Relaxed structures from a DFT study of ScHBr2 adsorbed on Al/Sc-terminated Al3Sc(111)

They can include metastable forms and reference structures, such as a clean host or a free molecule. Learned potentials proposed many of the starting structures, and made any amorphous part.

A slab (Al48Br2HSc17), relaxed in rev-vdW-DF2 with the first 32 atoms held:
68
Lattice="11.5808 0 0 -5.7904 10.0292 0 0 0 25" pbc="T T F"
Sc 0 0 6
Al 2.895 0 6
Sc 5.79 0 6
Al 8.686 0 6
Al -1.448 2.507 6
Al 1.448 2.507 6
Al 4.343 2.507 6
Al 7.238 2.507 6
Sc -2.895 5.015 6
Al 0 5.015 6
Sc 2.895 5.015 6
Al 5.79 5.015 6
Al -4.343 7.522 6
Al -1.448 7.522 6
Al 1.448 7.522 6
Al 4.343 7.522 6
Al 1.448 0.836 8.364
Al 4.343 0.836 8.364
Al 7.238 0.836 8.364
Al 10.133 0.836 8.364
Sc 0 3.343 8.364
Al 2.895 3.343 8.364
Sc 5.79 3.343 8.364
Al 8.686 3.343 8.364
Al -1.448 5.85 8.364
Al 1.448 5.85 8.364
Al 4.343 5.85 8.364
Al 7.238 5.85 8.364
Sc -2.895 8.358 8.364
Al 0 8.358 8.364
Sc 2.895 8.358 8.364
Al 5.79 8.358 8.364
Sc 2.9 1.668 10.688
Al 5.765 1.658 10.748
Sc -0.008 6.687 10.695
Sc 5.785 6.696 10.678
Al 0.019 1.662 10.765
Sc 8.676 1.694 10.757
Al -1.435 4.198 10.757
Al 1.402 4.151 10.768
Al 4.369 4.164 10.758
Al 7.208 4.197 10.777
Al -2.904 6.708 10.822
Al 2.888 6.732 10.764
Al -4.334 9.188 10.835
Al -1.471 9.179 10.832
Al 1.43 9.188 10.772
Al 4.351 9.189 10.776
Al -1.254 2.615 13.009
Al 7.056 2.614 13.049
Sc 2.883 5.021 13.039
Al 2.894 9.833 12.997
Al 1.504 2.534 13.204
Al 4.319 2.557 13.191
Sc 8.673 4.941 13.179
Al 5.73 5.06 13.191
Al 1.445 7.479 13.201
Al 4.336 7.473 13.214
Al -2.904 10.004 13.247
Sc 5.854 0.043 13.297
Sc 11.517 0.038 13.332
Al 0.008 5.03 13.266
Al -4.338 7.524 13.26
Al -1.471 7.528 13.273
H 8.025 3.359 14.485
Sc 8.703 1.514 15.119
Br 6.485 0.452 15.984
Br 10.947 0.548 16.022

A slab (Al48Br2HSc17), relaxed in rev-vdW-DF2 with the first 32 atoms held:
68
Lattice="11.5808 0 0 -5.7904 10.0292 0 0 0 25" pbc="T T F"
Sc 0 0 6
Al 2.895 0 6
Sc 5.79 0 6
Al 8.686 0 6
Al -1.448 2.507 6
Al 1.448 2.507 6
Al 4.343 2.507 6
Al 7.238 2.507 6
Sc -2.895 5.015 6
Al 0 5.015 6
Sc 2.895 5.015 6
Al 5.79 5.015 6
Al -4.343 7.522 6
Al -1.448 7.522 6
Al 1.448 7.522 6
Al 4.343 7.522 6
Al 1.448 0.836 8.364
Al 4.343 0.836 8.364
Al 7.238 0.836 8.364
Al 10.133 0.836 8.364
Sc 0 3.343 8.364
Al 2.895 3.343 8.364
Sc 5.79 3.343 8.364
Al 8.686 3.343 8.364
Al -1.448 5.85 8.364
Al 1.448 5.85 8.364
Al 4.343 5.85 8.364
Al 7.238 5.85 8.364
Sc -2.895 8.358 8.364
Al 0 8.358 8.364
Sc 2.895 8.358 8.364
Al 5.79 8.358 8.364
Sc 2.885 1.7 10.683
Sc 8.682 1.674 10.717
Al -2.901 6.662 10.713
Sc 0.01 6.7 10.723
Sc 5.786 6.676 10.69
Al -4.358 9.215 10.749
Al -0.021 1.695 10.822
Al 5.792 1.691 10.797
Al -1.441 4.166 10.815
Al 1.404 4.166 10.776
Al 4.375 4.158 10.762
Al 7.229 4.153 10.797
Al 2.904 6.722 10.76
Al -1.472 9.199 10.758
Al 1.475 9.2 10.781
Al 4.315 9.191 10.822
Al 2.891 0.086 13.025
Al -4.343 7.534 12.969
Al -1.428 7.485 13.018
Sc 2.911 5.004 13.059
Al 1.425 2.56 13.194
Al 0.027 4.986 13.209
Al 5.757 4.96 13.182
Al 1.557 7.518 13.158
Al 4.328 7.493 13.213
Sc -0.038 9.97 13.17
Al -1.442 2.521 13.28
Al 4.366 2.508 13.252
Al 7.227 2.501 13.277
Sc -2.898 5.075 13.284
Sc -5.74 10.002 13.331
Al 2.888 10.005 13.274
H -0.963 8.468 14.503
Sc -2.994 8.285 15.241
Br -2.875 5.799 16.008
Br -5 9.736 16.051

A slab (Al48Br2HSc17), relaxed in rev-vdW-DF2 with the first 32 atoms held:
68
Lattice="11.5808 0 0 -5.7904 10.0292 0 0 0 25" pbc="T T F"
Sc 0 0 6
Al 2.895 0 6
Sc 5.79 0 6
Al 8.686 0 6
Al -1.448 2.507 6
Al 1.448 2.507 6
Al 4.343 2.507 6
Al 7.238 2.507 6
Sc -2.895 5.015 6
Al 0 5.015 6
Sc 2.895 5.015 6
Al 5.79 5.015 6
Al -4.343 7.522 6
Al -1.448 7.522 6
Al 1.448 7.522 6
Al 4.343 7.522 6
Al 1.448 0.836 8.364
Al 4.343 0.836 8.364
Al 7.238 0.836 8.364
Al 10.133 0.836 8.364
Sc 0 3.343 8.364
Al 2.895 3.343 8.364
Sc 5.79 3.343 8.364
Al 8.686 3.343 8.364
Al -1.448 5.85 8.364
Al 1.448 5.85 8.364
Al 4.343 5.85 8.364
Al 7.238 5.85 8.364
Sc -2.895 8.358 8.364
Al 0 8.358 8.364
Sc 2.895 8.358 8.364
Al 5.79 8.358 8.364
Sc 2.886 1.684 10.706
Sc 8.683 1.667 10.691
Sc 0.013 6.684 10.682
Sc 5.797 6.684 10.721
Al -4.373 9.258 10.704
Al -0.019 1.703 10.835
Al 5.79 1.718 10.761
Al -1.455 4.18 10.844
Al 1.401 4.163 10.8
Al 4.34 4.165 10.755
Al 7.243 4.164 10.785
Al -2.866 6.672 10.786
Al 2.887 6.712 10.778
Al -1.484 9.178 10.761
Al 1.48 9.174 10.76
Al 4.328 9.191 10.805
Al -4.202 7.688 12.891
Sc 5.797 0.003 13.037
Al 5.691 4.849 13.07
Sc 2.869 5.007 13.107
Al 4.22 7.517 13.148
Al 2.934 0.01 13.186
Al 7.214 2.465 13.191
Al 1.438 7.54 13.237
Al -1.355 7.551 13.189
Al 2.853 10.021 13.211
Al -1.455 2.521 13.263
Al 1.406 2.515 13.272
Al 4.327 2.488 13.265
Al -0.047 5 13.267
Sc 5.787 9.96 13.303
Sc 8.565 5.081 13.359
H -3.711 6.844 14.294
Sc 6.114 6.747 15.182
Br 5.974 9.206 16.015
Br 7.642 4.873 16.136

A slab (Al48Br2HSc17), relaxed in rev-vdW-DF2 with the first 32 atoms held:
68
Lattice="11.5808 0 0 -5.7904 10.0292 0 0 0 25" pbc="T T F"
Sc 0 0 6
Al 2.895 0 6
Sc 5.79 0 6
Al 8.686 0 6
Al -1.448 2.507 6
Al 1.448 2.507 6
Al 4.343 2.507 6
Al 7.238 2.507 6
Sc -2.895 5.015 6
Al 0 5.015 6
Sc 2.895 5.015 6
Al 5.79 5.015 6
Al -4.343 7.522 6
Al -1.448 7.522 6
Al 1.448 7.522 6
Al 4.343 7.522 6
Al 1.448 0.836 8.364
Al 4.343 0.836 8.364
Al 7.238 0.836 8.364
Al 10.133 0.836 8.364
Sc 0 3.343 8.364
Al 2.895 3.343 8.364
Sc 5.79 3.343 8.364
Al 8.686 3.343 8.364
Al -1.448 5.85 8.364
Al 1.448 5.85 8.364
Al 4.343 5.85 8.364
Al 7.238 5.85 8.364
Sc -2.895 8.358 8.364
Al 0 8.358 8.364
Sc 2.895 8.358 8.364
Al 5.79 8.358 8.364
Sc 2.893 1.673 10.729
Sc 8.681 1.67 10.716
Al -2.914 6.667 10.739
Sc 0.011 6.67 10.675
Sc 5.774 6.684 10.715
Al -1.436 9.233 10.7
Al -0.014 1.716 10.785
Al 5.802 1.701 10.824
Al 1.43 4.149 10.752
Al -1.451 4.164 10.805
Al 4.372 4.156 10.77
Al 7.239 4.171 10.822
Al 2.893 6.722 10.773
Al -4.322 9.18 10.771
Al 1.455 9.197 10.797
Al 4.296 9.183 10.78
Al -1.413 7.556 12.851
Sc 11.55 0.013 13.087
Al 0.049 4.941 13.144
Sc 2.889 5.002 13.06
Al 7.164 7.571 13.105
Al 4.352 2.535 13.23
Al 5.745 4.969 13.188
Al 1.466 7.499 13.162
Al -2.962 10.019 13.171
Al -1.456 2.539 13.276
Al 1.42 2.508 13.266
Al 7.217 2.506 13.294
Sc -2.893 5.115 13.333
Al 4.296 7.534 13.266
Sc -0.067 9.985 13.281
Al 2.858 10.011 13.277
H -1.529 6.449 14.236
Sc -2.525 7.967 15.274
Br 8.111 5.709 16.128
Br -0.533 9.431 16.052
